Relaxed structures from a DFT study of interstitial H in amorphous Ga-Zn oxide (Ga:Zn = 1:2)

They can include metastable forms and reference structures, such as a clean host or a free molecule. Learned potentials proposed many of the starting structures, and made any amorphous part.

A periodic cell (Ga24HO84Zn48, charge +1), relaxed in r2SCAN:
157
Lattice="12.5606 0 0 0 12.5606 0 0 0 12.5606" pbc="T T T"
O 4.535 5.886 0.082
O 2.949 3.445 0.199
Zn 7.902 7.334 0.206
Zn 3.946 9.967 0.337
O 2.091 10.716 0.44
Zn 5.317 0.275 0.451
O 12.08 3.764 0.644
Zn 1.293 4.421 0.702
Ga 5.994 4.867 0.7
O 9.424 8.272 0.942
O 0.258 0.263 1.033
Ga 8.113 11.681 0.987
O 3.688 1.045 1.226
Zn 2.956 6.511 1.24
Zn 0.995 9.334 1.256
O 6.915 0.449 1.445
Ga 11.365 11.732 1.406
Zn 12.497 2.049 1.543
O 6.88 6.221 1.643
O 11.648 9.899 1.619
O 3.78 8.145 1.678
O 7.266 10.232 1.734
Zn 2.354 12.201 1.693
Ga 3.602 2.818 1.86
O 5.508 3.511 1.856
Zn 5.671 7.777 1.94
O 9.647 12.154 1.876
Zn 11.106 4.465 2.186
O 4.199 10.803 2.159
Zn 10.289 7.336 2.266
O 1.802 5.433 2.415
O 1.702 2.518 2.53
Ga 5.85 10.525 2.869
O 11.28 2.585 2.96
Zn 8.198 9.125 2.988
H 1.863 1.763 3.132
O 11.529 6.199 3.077
O 1.197 8.746 3.076
Zn 3.109 9.28 3.122
O 9.299 4.555 3.167
Zn 6.819 0.827 3.315
Zn 7.837 5.879 3.329
Zn 0.761 6.906 3.439
Zn 11.98 9.68 3.517
Zn 9.444 2.713 3.59
O 3.762 3.703 3.612
O 6.083 8.79 3.585
O 11.774 11.699 3.583
Ga 5.602 3.721 3.741
O 8.898 7.486 3.7
O 2.261 12.428 3.656
Zn 9.781 11.943 3.884
Ga 2.208 4.534 4.025
O 8.744 1.101 4.239
O 6.036 11.771 4.208
O 8.755 10.387 4.414
O 5.988 2.108 4.471
O 6.495 5.119 4.512
Zn 12.244 2.633 4.595
Zn 3.938 11.84 4.57
Ga 0.709 12.157 4.59
Zn 10.272 5.611 4.685
O 3.6 9.884 4.859
O 1.617 6.105 5.032
O 11.38 8.911 5.102
O 1.366 3.457 5.255
Zn 9.442 8.548 5.424
Zn 5.134 8.763 5.374
O 11.207 4.074 5.461
O 0.289 1.082 5.581
O 4.512 6.955 5.58
Zn 7.306 10.964 5.618
O 0.981 10.817 5.887
Zn 8.027 1.356 5.954
Zn 0.382 4.95 6.078
Ga 5.901 5.935 6.09
Zn 5.072 1.733 6.222
O 9.874 6.726 6.201
Zn 2.423 9.714 6.366
Ga 11.951 10.046 6.411
O 4.254 12.509 6.355
Zn 2.829 6.744 6.502
Zn 1.877 1.915 6.57
O 10.99 11.605 6.685
O 5.878 10.038 6.752
O 8.619 4.333 7.044
O 8.795 9.49 7.045
O 8.122 12.254 6.999
O 3.568 2.564 7.071
O 7.042 7.043 7.08
O 6.79 2.039 7.162
Zn 10.499 3.818 7.242
Zn 11.817 0.72 7.283
O 5.492 4.588 7.316
O 2.818 8.374 7.534
Ga 8.634 6.138 7.585
Zn 11.282 7.171 7.572
Ga 9.441 11.123 7.562
Ga 4.949 11.427 7.641
O 12.131 5.375 7.746
O 2.489 5.237 7.779
Zn 7.17 9.025 7.918
O 11.949 8.958 7.889
O 10.602 2.067 7.996
Ga 7.091 3.743 7.972
Ga 3.86 4.032 8.106
O 1.001 1.029 8.161
Zn 7.42 0.894 8.794
O 9.839 6.773 8.815
Ga 1.01 5.355 8.922
O 3.608 11.375 9.043
O 6.105 12.046 8.99
O 7.445 5.363 9.126
Zn 1.824 12.123 9.159
Zn 6.26 6.839 9.272
O 10.173 10.952 9.262
Zn 2.989 7.901 9.355
Ga 11.606 9.757 9.52
O 7.259 2.804 9.576
Zn 0.813 2.162 9.737
O 1.211 7.035 9.667
O 6.671 8.696 9.695
Ga 10.159 2.037 9.81
O 4.032 3.696 9.904
O 4.455 6.658 9.946
O 0.575 10.734 9.953
O 8.943 0.7 10.081
O 0.817 4.02 10.151
Ga 4.814 12.067 10.312
O 9.805 3.731 10.463
Zn 5.647 2.844 10.642
Ga 10.106 6.884 10.595
Ga 8.121 4.497 10.666
O 10.68 8.665 10.69
O 1.766 0.722 10.843
O 11.706 1.747 10.778
Ga 9.578 11.722 10.838
O 4.835 1.148 11.203
Zn 3.353 4.878 11.236
O 3.367 8.766 11.25
Zn 1.677 9.846 11.237
Zn 11.614 4.02 11.269
Zn 6.727 9.82 11.265
O 11.555 6.017 11.352
Ga 0.58 6.923 11.392
Zn 0.026 0.11 11.546
O 8.66 6.165 11.473
Ga 4.705 7.488 11.578
O 6.718 4.059 11.823
O 8.187 11.034 11.811
O 5.215 11.102 11.844
Zn 3.019 1.69 11.86
O 11.027 11.474 11.988
O 1.919 5.952 12.202
O 0.424 8.552 12.169
O 6.142 8.265 12.46
Zn 10.881 9.209 12.507

A periodic cell (Ga24HO84Zn48, charge +1), relaxed in HSE06:
157
Lattice="12.5606 0 0 0 12.5606 0 0 0 12.5606" pbc="T T T"
O 4.536 5.881 0.075
O 2.942 3.437 0.205
Zn 7.903 7.323 0.199
Zn 3.938 9.971 0.32
Zn 5.332 0.289 0.431
O 2.083 10.714 0.449
O 12.078 3.763 0.651
Zn 1.291 4.418 0.717
Ga 5.992 4.863 0.697
O 9.433 8.246 0.925
O 0.225 0.266 1.033
Ga 8.107 11.682 0.986
O 3.699 1.045 1.221
Zn 2.959 6.497 1.24
Zn 0.974 9.342 1.257
O 6.916 0.449 1.445
Ga 11.348 11.723 1.378
Zn 12.489 2.048 1.563
O 6.873 6.218 1.636
O 11.634 9.903 1.62
O 3.777 8.13 1.679
O 7.263 10.239 1.737
Zn 2.393 12.185 1.708
Ga 3.595 2.813 1.86
O 5.499 3.518 1.855
Zn 5.668 7.78 1.925
O 9.643 12.156 1.864
O 4.194 10.793 2.148
Zn 11.102 4.469 2.187
Zn 10.265 7.339 2.288
O 1.799 5.429 2.425
O 1.709 2.486 2.527
Ga 5.842 10.531 2.859
O 11.279 2.597 2.974
Zn 8.17 9.138 3.021
H 1.873 1.732 3.122
O 11.524 6.201 3.077
O 1.194 8.742 3.071
Zn 3.108 9.274 3.112
O 9.291 4.56 3.165
Zn 6.813 0.827 3.321
Zn 7.824 5.874 3.324
Zn 0.755 6.902 3.443
Zn 12.006 9.705 3.524
Zn 9.439 2.71 3.559
O 3.756 3.715 3.594
O 6.074 8.799 3.573
O 11.774 11.704 3.595
Ga 5.59 3.723 3.735
O 8.877 7.489 3.703
O 2.259 12.423 3.666
Zn 9.779 11.949 3.868
Ga 2.216 4.546 4.034
O 8.733 1.111 4.233
O 6.028 11.767 4.199
O 8.749 10.403 4.415
O 5.967 2.115 4.458
O 6.48 5.117 4.509
Zn 12.251 2.64 4.606
Zn 3.939 11.834 4.584
Ga 0.706 12.164 4.595
Zn 10.277 5.601 4.686
O 3.597 9.878 4.853
O 1.626 6.107 5.032
O 11.375 8.926 5.098
O 1.377 3.462 5.25
Zn 9.45 8.544 5.426
Zn 5.13 8.765 5.368
O 11.221 4.081 5.472
O 0.295 1.086 5.583
O 4.527 6.955 5.597
Zn 7.304 10.971 5.62
O 0.97 10.81 5.876
Zn 8.054 1.349 5.967
Zn 0.396 4.949 6.081
Ga 5.909 5.928 6.095
Zn 5.082 1.743 6.226
O 9.874 6.721 6.199
Zn 2.413 9.708 6.352
Ga 11.944 10.049 6.411
O 4.268 12.515 6.358
Zn 2.84 6.741 6.507
Zn 1.887 1.919 6.577
O 10.999 11.605 6.714
O 5.872 10.046 6.752
O 8.793 9.496 7.036
O 8.133 12.251 6.999
O 3.577 2.577 7.073
O 8.624 4.336 7.051
O 7.048 7.033 7.082
O 6.808 2.048 7.155
Zn 10.507 3.829 7.249
Zn 11.827 0.728 7.287
O 5.501 4.587 7.321
O 2.801 8.375 7.529
Ga 8.637 6.137 7.584
Zn 11.278 7.169 7.573
Ga 9.444 11.117 7.565
Ga 4.952 11.437 7.643
O 12.152 5.386 7.745
O 2.499 5.236 7.786
Zn 7.166 9.027 7.906
O 11.939 8.961 7.884
O 10.611 2.077 8.002
Ga 7.099 3.745 7.975
Ga 3.869 4.037 8.11
O 1.011 1.034 8.162
Zn 7.421 0.899 8.794
O 9.842 6.756 8.813
Ga 1.018 5.359 8.923
O 3.614 11.395 9.038
O 6.104 12.054 8.987
O 7.448 5.356 9.13
Zn 1.815 12.121 9.176
Zn 6.276 6.846 9.276
Zn 2.996 7.893 9.347
O 10.156 10.931 9.268
Ga 11.603 9.754 9.515
O 7.256 2.802 9.571
Zn 0.811 2.162 9.738
O 1.225 7.026 9.681
O 6.697 8.7 9.689
Ga 10.155 2.04 9.809
O 4.042 3.709 9.905
O 4.471 6.678 9.944
O 0.58 10.71 9.942
O 8.955 0.694 10.069
O 0.82 4.022 10.141
Ga 4.816 12.073 10.305
O 9.796 3.723 10.475
Zn 5.651 2.853 10.641
Ga 10.111 6.877 10.589
Ga 8.123 4.497 10.669
O 10.697 8.651 10.682
O 1.756 0.729 10.85
O 11.7 1.763 10.774
Ga 9.572 11.717 10.834
O 4.836 1.151 11.194
Zn 11.614 4.013 11.272
Zn 3.343 4.864 11.25
O 11.558 6.012 11.342
O 3.363 8.765 11.257
Zn 1.659 9.831 11.252
Zn 6.724 9.822 11.26
Ga 0.579 6.912 11.394
O 8.665 6.164 11.462
Zn 0.011 0.146 11.566
Ga 4.697 7.487 11.58
O 6.729 4.055 11.831
O 8.181 11.047 11.812
O 5.211 11.109 11.831
Zn 3.024 1.679 11.867
O 11.021 11.478 11.975
O 1.912 5.944 12.211
O 0.419 8.531 12.182
O 6.138 8.259 12.451
Zn 10.882 9.183 12.506

A periodic cell (Ga24O84Zn48), relaxed in r2SCAN:
156
Lattice="12.5606 0 0 0 12.5606 0 0 0 12.5606" pbc="T T T"
O 4.542 5.909 0.046
O 3.025 3.427 0.17
Zn 7.905 7.312 0.221
Zn 3.945 9.949 0.338
O 2.09 10.707 0.443
Zn 5.228 0.205 0.536
O 12.068 3.789 0.647
Ga 5.957 4.862 0.716
Zn 1.34 4.39 0.88
O 9.439 8.236 0.974
Ga 8.111 11.697 0.986
O 0.274 0.304 1.079
Zn 2.977 6.584 1.181
O 3.607 1.04 1.272
Zn 0.994 9.33 1.266
Ga 11.369 11.761 1.421
O 6.878 0.428 1.459
Zn 0.046 2.103 1.645
O 3.794 8.223 1.641
O 11.647 9.922 1.612
O 6.865 6.22 1.651
O 7.305 10.221 1.727
Zn 2.259 12.225 1.704
Ga 3.507 2.802 1.926
O 5.455 3.538 1.89
Zn 5.672 7.791 1.921
O 9.644 12.178 1.876
O 4.275 10.847 2.128
Zn 11.093 4.444 2.174
Zn 10.309 7.287 2.287
O 1.912 5.611 2.45
O 1.636 2.974 2.467
Ga 5.895 10.517 2.87
O 11.272 2.562 2.982
Zn 8.242 9.108 2.968
O 11.562 6.176 3.098
O 1.201 8.787 3.098
Zn 3.107 9.365 3.091
O 9.3 4.555 3.168
Zn 6.831 0.827 3.326
Zn 7.828 5.868 3.334
Zn 0.812 6.929 3.479
Zn 11.975 9.684 3.516
Zn 9.458 2.72 3.635
O 6.112 8.778 3.578
O 11.767 11.697 3.586
O 3.76 3.588 3.733
O 8.906 7.467 3.711
O 2.268 12.211 3.653
Ga 5.582 3.709 3.766
Ga 2.105 4.361 3.891
Zn 9.782 11.947 3.889
O 6.068 11.758 4.219
O 8.755 1.095 4.257
O 8.771 10.376 4.402
O 6.058 2.114 4.51
O 6.5 5.106 4.526
Zn 12.269 2.582 4.595
Zn 3.965 11.815 4.573
Ga 0.724 12.12 4.593
Zn 10.303 5.592 4.684
O 3.637 9.854 4.854
O 1.569 6.035 5.038
O 11.379 8.899 5.099
O 1.351 3.412 5.309
Zn 9.449 8.525 5.424
Zn 5.159 8.741 5.365
O 11.184 4.024 5.457
O 0.303 1.032 5.59
O 4.525 6.949 5.604
Zn 7.328 10.947 5.622
O 0.98 10.784 5.908
Zn 8 1.354 5.955
Zn 0.369 4.915 6.077
Ga 5.903 5.916 6.102
Zn 5.074 1.739 6.23
O 9.883 6.699 6.203
Zn 2.427 9.665 6.326
O 4.287 12.499 6.348
Zn 2.801 6.688 6.442
Ga 11.953 10.018 6.422
Zn 1.889 1.907 6.573
O 11 11.583 6.698
O 5.888 10.027 6.761
O 8.801 9.489 7.031
O 8.129 12.245 7.001
O 3.582 2.521 7.135
O 8.622 4.307 7.065
O 7.053 7.025 7.092
O 6.792 2.023 7.199
Zn 10.504 3.791 7.245
Zn 11.836 0.697 7.287
O 5.5 4.568 7.324
O 2.758 8.315 7.5
Ga 8.644 6.115 7.589
Zn 11.292 7.136 7.575
Ga 9.448 11.118 7.571
Ga 4.964 11.425 7.649
O 2.5 5.22 7.789
O 12.121 5.34 7.755
O 11.927 8.929 7.896
Zn 7.186 9.026 7.92
O 10.622 2.045 8.004
Ga 7.091 3.73 8.002
Ga 3.867 4.022 8.124
O 1.016 1.003 8.17
Zn 7.428 0.89 8.817
O 9.829 6.792 8.815
Ga 1.016 5.339 8.917
O 3.624 11.378 9.05
O 6.119 12.036 9.006
O 7.457 5.347 9.141
Zn 6.291 6.844 9.242
Zn 1.822 12.092 9.177
Zn 2.981 7.869 9.32
O 10.179 10.938 9.273
Ga 11.607 9.732 9.527
O 7.253 2.794 9.611
Zn 0.837 2.153 9.727
O 1.209 7.013 9.678
O 6.726 8.696 9.702
Ga 10.173 2.044 9.814
O 4.061 3.706 9.92
O 4.49 6.692 9.884
O 0.595 10.677 9.937
O 8.964 0.699 10.084
O 0.844 4.004 10.145
Ga 4.826 12.062 10.33
O 9.809 3.731 10.468
Ga 10.103 6.875 10.595
Zn 5.642 2.829 10.694
Ga 8.119 4.48 10.689
O 10.67 8.665 10.714
O 11.723 1.774 10.779
Ga 9.606 11.728 10.848
O 1.771 0.706 10.855
O 4.837 1.123 11.248
O 3.361 8.741 11.231
Zn 1.677 9.81 11.247
Zn 11.641 4.003 11.295
Zn 3.3 4.814 11.272
O 11.552 6.004 11.324
Zn 6.752 9.819 11.272
Ga 0.587 6.879 11.409
O 8.664 6.156 11.481
Ga 4.732 7.486 11.527
Zn 0.035 0.172 11.592
O 8.208 11.044 11.815
O 5.221 11.076 11.847
Zn 3.019 1.688 11.875
O 6.727 4.046 11.862
O 11.058 11.527 11.998
O 1.898 5.897 12.228
O 0.425 8.511 12.195
O 6.162 8.256 12.441
Zn 10.901 9.166 12.535

A periodic cell (Ga24HO84Zn48, net moment 1 μB), relaxed in r2SCAN:
157
Lattice="12.5606 0 0 0 12.5606 0 0 0 12.5606" pbc="T T T"
O 4.486 5.895 0.235
Zn 7.946 7.275 0.23
Zn 1.313 4.127 0.361
Zn 3.909 10.004 0.385
Zn 5.267 0.19 0.509
O 11.975 3.735 0.549
O 2.051 10.71 0.481
Ga 5.994 4.885 0.711
O 9.522 8.119 0.931
O 0.241 0.322 1.045
Ga 8.137 11.605 1.026
O 3.588 0.995 1.133
Zn 0.999 9.268 1.288
Zn 2.888 6.461 1.438
Ga 11.348 11.759 1.407
O 6.863 0.293 1.522
Zn 12.508 2.096 1.617
O 3.786 8.181 1.613
O 11.651 9.933 1.588
Ga 3.598 2.762 1.717
O 6.907 6.221 1.652
Zn 2.21 12.251 1.699
O 5.478 3.517 1.814
O 7.333 10.132 1.773
O 9.634 12.152 1.941
Zn 5.684 7.789 1.962
O 1.635 3.07 2.128
Zn 11.17 4.494 2.163
O 4.266 10.832 2.171
Zn 10.315 7.277 2.357
H 7.889 2.334 2.633
Ga 5.913 10.559 2.873
O 11.258 2.621 2.989
O 2.099 5.814 3.043
O 11.605 6.168 3.145
O 1.207 8.795 3.12
Zn 3.124 9.318 3.113
O 9.333 4.559 3.167
Zn 8.155 9.091 3.151
Zn 7.012 0.893 3.393
Zn 9.348 2.629 3.417
Zn 7.828 5.823 3.358
Zn 11.99 9.706 3.487
O 3.732 3.291 3.577
Ga 2.1 4.105 3.648
O 6.062 8.8 3.616
O 11.803 11.716 3.586
O 2.281 12.307 3.647
Ga 5.536 3.651 3.706
O 8.886 7.441 3.741
Zn 0.776 7.017 3.885
Zn 9.834 11.915 3.989
O 6.105 11.826 4.193
O 6.348 5.139 4.421
O 8.98 1.078 4.511
O 6.072 2.122 4.49
O 8.742 10.391 4.505
Zn 3.973 11.832 4.554
Ga 0.749 12.132 4.595
Zn 12.152 2.623 4.67
Zn 10.332 5.532 4.693
O 3.599 9.878 4.878
O 11.332 8.963 5.056
O 1.333 3.563 5.196
Zn 5.105 8.738 5.401
Zn 9.454 8.497 5.478
O 0.335 1.087 5.565
O 11.226 4.046 5.567
Zn 7.289 11.083 5.647
O 4.408 6.958 5.678
O 0.937 6.804 5.786
O 0.994 10.816 5.935
Ga 5.846 5.938 6.047
Zn 0.397 5.002 6.108
Zn 5.22 1.681 6.207
O 9.963 6.677 6.184
O 4.326 12.487 6.343
Zn 8.653 1.428 6.385
Zn 2.438 9.702 6.411
Ga 11.974 9.994 6.407
Zn 1.917 1.923 6.492
Zn 2.703 6.842 6.61
O 5.903 10.029 6.739
O 10.997 11.555 6.699
O 7.104 7.043 6.876
O 3.622 2.52 6.973
O 6.943 2.009 7.144
O 8.656 4.339 7.07
O 8.86 9.37 7.141
O 8.168 12.196 7.083
Zn 11.818 0.682 7.249
O 5.506 4.551 7.247
Zn 10.548 3.895 7.381
Ga 8.646 6.168 7.534
Zn 11.423 7.066 7.501
Ga 9.459 11.023 7.594
Ga 4.939 11.378 7.644
O 2.987 8.488 7.665
O 10.31 1.929 7.776
O 2.474 5.181 7.787
Ga 7.097 3.74 7.921
O 12.106 5.165 7.908
Zn 7.141 8.92 7.852
O 11.968 8.912 7.891
Ga 3.873 3.99 8.021
O 0.982 1.057 8.122
Zn 7.36 0.865 8.79
O 9.889 6.766 8.755
Ga 1.046 5.271 8.995
O 3.59 11.406 9.043
O 6.105 11.98 8.994
O 7.402 5.421 9.066
Zn 1.781 12.107 9.136
O 10.211 10.969 9.291
Zn 3.018 7.924 9.448
Zn 6.25 6.837 9.509
Ga 11.607 9.725 9.507
O 7.254 2.847 9.565
Ga 10.049 1.991 9.688
Zn 0.817 2.172 9.7
O 6.647 8.694 9.666
O 4.064 3.671 9.815
O 1.294 6.939 9.752
O 0.572 10.704 9.943
O 8.858 0.677 10.104
O 4.428 6.609 10.156
O 9.776 3.727 10.291
O 0.871 3.977 10.296
Ga 4.827 12.022 10.317
Ga 10.109 6.889 10.536
O 11.638 1.717 10.568
Zn 5.635 2.837 10.632
Ga 8.085 4.504 10.586
O 10.665 8.673 10.695
O 1.708 0.708 10.811
Ga 9.558 11.714 10.852
O 4.9 1.101 11.197
Zn 11.511 4.013 11.209
Zn 3.512 4.928 11.198
O 11.548 6.005 11.292
O 3.331 8.793 11.287
Zn 6.725 9.773 11.272
Zn 1.632 9.863 11.281
O 8.648 6.163 11.396
Zn 12.524 0.178 11.529
Ga 0.599 6.853 11.463
Zn 3.061 1.631 11.724
O 6.674 4.131 11.776
Ga 4.602 7.513 11.788
O 8.194 10.984 11.836
O 5.209 11.058 11.851
O 11.004 11.584 12.009
O 0.415 8.509 12.191
O 1.873 5.9 12.391
O 3.142 3.399 12.517
O 6.175 8.23 12.469
Zn 10.926 9.094 12.538

A periodic cell (Ga24HO84Zn48, net moment 1 μB), relaxed in HSE06:
157
Lattice="12.5606 0 0 0 12.5606 0 0 0 12.5606" pbc="T T T"
O 4.506 5.874 0.242
Zn 7.939 7.27 0.245
Zn 3.897 10.016 0.349
Zn 1.369 4.125 0.432
Zn 5.292 0.196 0.457
O 2.037 10.707 0.471
O 12.039 3.756 0.605
Ga 5.998 4.858 0.73
O 9.479 8.164 0.99
Ga 8.114 11.64 0.993
O 0.235 0.308 1.069
O 3.621 0.968 1.144
Zn 0.981 9.28 1.281
O 6.895 0.391 1.444
Zn 2.906 6.429 1.44
Ga 11.346 11.738 1.363
Zn 12.531 2.087 1.638
O 3.779 8.148 1.595
O 11.641 9.927 1.599
Ga 3.627 2.72 1.746
O 6.901 6.2 1.661
Zn 2.233 12.23 1.713
O 7.291 10.189 1.751
O 5.506 3.497 1.856
O 9.641 12.155 1.867
Zn 5.662 7.751 1.955
H 8.036 2.761 2.236
O 1.688 3.017 2.169
Zn 11.217 4.505 2.193
O 4.242 10.787 2.156
Zn 10.305 7.276 2.378
Ga 5.872 10.49 2.879
O 11.297 2.63 3.01
O 2.116 5.745 3.022
Zn 8.196 9.095 3.036
O 9.336 4.585 3.144
O 11.61 6.181 3.148
O 1.201 8.776 3.102
Zn 3.111 9.294 3.091
Zn 6.89 0.776 3.329
Zn 9.386 2.659 3.337
Zn 7.812 5.833 3.372
Zn 12.025 9.727 3.508
O 3.779 3.235 3.619
O 6.065 8.756 3.597
O 11.787 11.723 3.601
Ga 5.574 3.616 3.743
Ga 2.147 4.059 3.682
O 8.868 7.448 3.739
O 2.259 12.283 3.66
Zn 0.815 6.986 3.85
Zn 9.806 11.917 3.893
O 8.816 1.081 4.24
O 6.045 11.745 4.201
O 8.734 10.393 4.406
O 6.159 2.089 4.526
O 6.377 5.097 4.467
Zn 3.939 11.782 4.574
Ga 0.725 12.142 4.613
Zn 12.164 2.643 4.705
Zn 10.34 5.564 4.708
O 3.577 9.831 4.868
O 11.308 8.993 5.061
O 1.339 3.572 5.216
Zn 5.089 8.714 5.392
Zn 9.437 8.515 5.455
O 0.329 1.091 5.586
O 11.226 4.079 5.566
Zn 7.309 10.949 5.636
O 0.993 6.798 5.739
O 4.429 6.927 5.666
Zn 8.038 1.393 5.928
O 0.973 10.798 5.922
Zn 0.4 5.029 6.111
Ga 5.857 5.923 6.076
Zn 5.106 1.701 6.217
O 9.929 6.703 6.195
O 4.288 12.486 6.344
Zn 2.402 9.663 6.395
Ga 11.943 10.014 6.415
Zn 1.888 1.921 6.547
Zn 2.728 6.824 6.611
O 5.87 10.013 6.74
O 11.009 11.586 6.732
O 7.096 7.03 6.925
O 3.579 2.569 6.994
O 8.758 9.501 7.033
O 8.146 12.27 6.972
O 8.648 4.335 7.095
O 6.811 2.04 7.189
Zn 11.828 0.711 7.296
O 5.509 4.569 7.297
Zn 10.554 3.867 7.374
Ga 8.643 6.157 7.55
Zn 11.388 7.08 7.521
Ga 9.432 11.115 7.556
Ga 4.95 11.393 7.631
O 2.986 8.475 7.66
O 2.49 5.203 7.822
O 12.116 5.229 7.896
Zn 7.131 8.926 7.865
O 11.927 8.925 7.887
O 10.594 2.043 8.003
Ga 7.102 3.756 7.971
Ga 3.876 4.011 8.06
O 1.017 1.037 8.159
Zn 7.431 0.88 8.763
O 9.859 6.788 8.771
Ga 1.038 5.289 8.995
O 3.624 11.41 9.036
O 6.134 12.005 8.96
O 7.415 5.402 9.116
Zn 1.804 12.09 9.167
O 10.144 10.927 9.265
Zn 3.03 7.905 9.443
Zn 6.264 6.83 9.532
Ga 11.579 9.732 9.503
O 7.287 2.834 9.581
Zn 0.797 2.155 9.732
O 6.677 8.684 9.677
Ga 10.126 2.022 9.8
O 4.088 3.671 9.842
O 1.301 6.943 9.773
O 0.569 10.674 9.924
O 8.924 0.682 10.086
O 4.441 6.612 10.176
O 0.877 3.983 10.269
Ga 4.865 12.027 10.288
O 9.778 3.723 10.437
Ga 10.114 6.884 10.546
Zn 5.668 2.83 10.636
Ga 8.104 4.5 10.638
O 10.666 8.668 10.705
O 1.735 0.695 10.832
O 11.68 1.774 10.756
Ga 9.567 11.704 10.838
O 4.913 1.097 11.177
Zn 3.514 4.919 11.214
Zn 11.555 4.012 11.271
O 11.551 6.01 11.309
O 3.328 8.786 11.293
Zn 1.603 9.829 11.282
Zn 6.73 9.765 11.279
O 8.655 6.179 11.419
Ga 0.608 6.836 11.474
Zn 12.556 0.192 11.58
Zn 3.087 1.632 11.728
O 6.7 4.101 11.816
Ga 4.591 7.506 11.808
O 8.194 11 11.82
O 5.217 11.061 11.824
O 11.027 11.553 11.975
O 0.404 8.482 12.209
O 1.89 5.884 12.389
O 6.168 8.22 12.474
Zn 10.909 9.079 12.55
O 3.176 3.382 12.558

A periodic cell (Ga24HO84Zn48, charge -1), relaxed in r2SCAN:
157
Lattice="12.5606 0 0 0 12.5606 0 0 0 12.5606" pbc="T T T"
Zn 7.953 7.287 0.246
O 4.488 5.871 0.257
Zn 3.871 9.995 0.343
Zn 5.181 0.132 0.421
Zn 1.327 4.143 0.389
O 2.018 10.714 0.464
O 11.998 3.783 0.557
Ga 6.008 4.882 0.732
O 9.576 8.038 0.909
O 0.228 0.332 1.045
Ga 8.15 11.553 1.021
O 3.564 0.991 1.115
Zn 0.99 9.266 1.293
Ga 11.332 11.767 1.415
O 6.732 0.097 1.462
Zn 2.898 6.423 1.485
Zn 12.503 2.115 1.623
O 3.799 8.146 1.606
O 11.642 9.939 1.581
Ga 3.595 2.757 1.719
O 6.909 6.236 1.662
Zn 2.174 12.261 1.684
O 5.489 3.504 1.824
O 7.381 10.057 1.766
O 9.617 12.17 1.943
Zn 5.717 7.827 1.971
O 1.647 3.046 2.128
O 4.253 10.797 2.113
Zn 11.167 4.518 2.196
Zn 10.285 7.276 2.423
H 7.979 2.071 2.508
Ga 5.929 10.613 2.781
O 11.224 2.66 2.912
O 2.081 5.765 3.063
O 1.209 8.784 3.12
Zn 3.131 9.315 3.092
Zn 6.796 0.974 3.19
O 9.327 4.614 3.204
O 11.615 6.189 3.178
Zn 9.266 2.593 3.269
Zn 8.149 9.205 3.304
Zn 7.838 5.85 3.375
Zn 11.985 9.713 3.48
O 3.732 3.282 3.568
O 6.053 8.861 3.614
O 11.829 11.72 3.566
O 2.29 12.299 3.63
Ga 5.527 3.667 3.72
Ga 2.062 4.044 3.683
O 8.854 7.516 3.785
Zn 0.773 6.998 3.897
O 6.048 11.864 4.13
Zn 9.883 12.083 4.054
O 6.331 5.167 4.418
O 6.076 2.136 4.498
O 8.726 10.611 4.507
Zn 3.975 11.83 4.534
Ga 0.763 12.143 4.593
Zn 10.326 5.44 4.713
O 9.721 1.341 4.811
Zn 11.618 2.323 4.765
O 3.581 9.878 4.866
O 11.307 8.982 5.046
O 1.426 3.578 5.287
Zn 5.102 8.757 5.372
Zn 9.482 8.41 5.518
O 0.318 1.087 5.553
O 11.261 4.002 5.609
Zn 7.235 11.194 5.619
O 4.417 6.979 5.702
O 0.919 6.793 5.811
O 0.997 10.806 5.921
Zn 0.392 4.959 6.079
Ga 5.85 5.945 6.055
Zn 5.224 1.695 6.206
O 10 6.617 6.195
O 4.354 12.489 6.312
Zn 8.719 1.493 6.405
Zn 2.437 9.69 6.407
Ga 11.977 9.99 6.4
Zn 1.885 2.011 6.455
Zn 2.697 6.833 6.61
O 5.915 10.044 6.708
O 11.02 11.547 6.725
O 7.141 7.031 6.857
O 3.63 2.477 7.04
O 6.979 2.014 7.13
O 8.685 4.321 7.108
O 8.869 9.361 7.098
O 8.173 12.23 7.08
O 5.519 4.542 7.239
Zn 11.823 0.685 7.258
Zn 10.586 3.89 7.428
Ga 8.666 6.15 7.548
Zn 11.469 7.036 7.495
Ga 9.447 11.024 7.549
Ga 4.936 11.379 7.614
O 2.979 8.485 7.671
O 2.526 5.207 7.825
Zn 7.145 8.909 7.804
O 10.37 1.946 7.87
Ga 7.107 3.734 7.927
O 12.137 5.158 7.92
O 11.967 8.899 7.878
Ga 3.889 3.977 8.032
O 0.984 1.078 8.116
Zn 7.387 0.853 8.766
O 9.908 6.77 8.754
Ga 1.075 5.268 9
O 3.569 11.399 8.993
O 6.094 11.993 8.963
O 7.397 5.421 9.07
Zn 1.763 12.113 9.11
O 10.173 10.948 9.269
Zn 6.266 6.847 9.549
Zn 3.031 7.912 9.451
Ga 11.586 9.723 9.483
O 7.255 2.842 9.571
O 6.66 8.703 9.624
Ga 10.055 1.996 9.747
Zn 0.807 2.176 9.696
O 4.087 3.681 9.831
O 1.304 6.94 9.76
O 0.559 10.697 9.912
O 8.857 0.674 10.127
O 4.441 6.619 10.187
O 9.769 3.732 10.34
O 0.9 3.976 10.3
Ga 4.798 12.023 10.262
Ga 10.108 6.896 10.539
O 11.649 1.756 10.632
Zn 5.644 2.828 10.64
Ga 8.081 4.51 10.597
O 10.665 8.68 10.693
O 1.703 0.693 10.802
Ga 9.553 11.693 10.843
O 4.862 1.093 11.158
Zn 11.525 4.016 11.231
Zn 3.52 4.929 11.208
Zn 6.711 9.762 11.24
O 11.553 6.009 11.275
O 3.299 8.774 11.3
Zn 1.594 9.859 11.268
O 8.623 6.189 11.376
Ga 0.607 6.845 11.469
Zn 12.52 0.197 11.551
Zn 3.034 1.655 11.705
O 6.68 4.125 11.792
Ga 4.574 7.503 11.837
O 8.195 10.947 11.823
O 5.165 11.02 11.769
O 10.997 11.596 12.004
O 0.409 8.5 12.197
O 1.89 5.911 12.402
O 3.147 3.4 12.52
O 6.173 8.227 12.452
Zn 10.938 9.061 12.545
